Orthorhombic NiMnO2F2 from first principles

This crystal was modelled from CuMnO2F2 (Cmmm; itself a constructed crystal) by replacing Cu by Cr, then replacing Cr by Ni.

How was it computed?
We optimised the atoms and lattice with plane-wave r2SCAN+rVV10 in our DFT code, keeping the symmetry. For comparison we relaxed it with rVV10 (our DFT code).

Computing times, on virtual CPUs of a shared AMD EPYC server
Method | k-points | One run
r2SCAN+rVV10 (our DFT code) | 8×8×12 | 92 s on 1 CPU
r2SCAN+rVV10 (VASP) | 8×8×12 | not given
rVV10 (our DFT code) | 8×8×12 | 46 s on 1 CPU
r2SCAN (our DFT code) | 8×8×12 | 44 s on 1 CPU
HSE06 (our DFT code) | 7×7×10 | 81 s on 6 CPUs
RPA@r2SCAN (VASP) | n/a | not given
One run is the wall time to compute the 6-atom cell from scratch, at fixed geometry with those k-points, plus any analysis of its bands, orbitals and charges, which differs between methods. The RPA's time for a cell covers about twenty starts of its program, on the primitive cell and several k-meshes, which count as one run.

r2SCAN+rVV10 often misses the gap of magnetic compounds like this one. The formation energy's elemental references include antiferromagnetic fcc Mn. Bulk NiMnO2F2 was computed with parallel spins. At its relaxed geometry under rVV10, the lower of two antiparallel starts ends about 85 meV per magnetic atom lower, so the moment, gap and stability given are not the ground state's.

Where are the atoms?
data_NiMnO2F2
_symmetry_space_group_name_H-M 'Cmmm'
_symmetry_Int_Tables_number 65
_cell_length_a 6.011
_cell_length_b 6.869
_cell_length_c 2.981
_cell_angle_alpha 90
_cell_angle_beta 90
_cell_angle_gamma 90
loop_
_atom_site_label
_atom_site_fract_x
_atom_site_fract_y
_atom_site_fract_z
O1 0.1967 0 0.5
F1 0 0.3053 0
Mn1 0 0.5 0.5
Ni1 0 0 0

What is known of its stability?
At 0 K, rVV10 finds no imaginary vibration at the zone centre. The RPA's numerical error is about 5 meV per atom in a crystal with a clear gap and 15 in one without (40 in a magnetic metal), or at times three times that, so it doesn't resolve smaller differences. Its formation energies count from magnetic elements whose own energies can be 0.1 to 0.2 eV per atom off. In RPA@r2SCAN (VASP), at the r2SCAN+rVV10 geometry, this crystal's formation energy from the elements is −1.742 eV/atom.

What does the calculation predict?
Property | Method and value
Formation energy (eV/atom) | r2SCAN+rVV10 gives −1.969, rVV10 gives −1.708
Spin moment per atom (μB) | r2SCAN+rVV10 gives 0.83, rVV10 gives 0.83
Volume per atom (Å³) | r2SCAN+rVV10 gives 10.26, rVV10 gives 10.75
Bulk modulus (GPa) | rVV10 gives 137

It has no band gap in r2SCAN+rVV10, and the states at the Fermi level are mainly Mn d and O p. PBEsol+DMFT in the program w2dynamics has no result, as its Monte Carlo chains stayed in different states.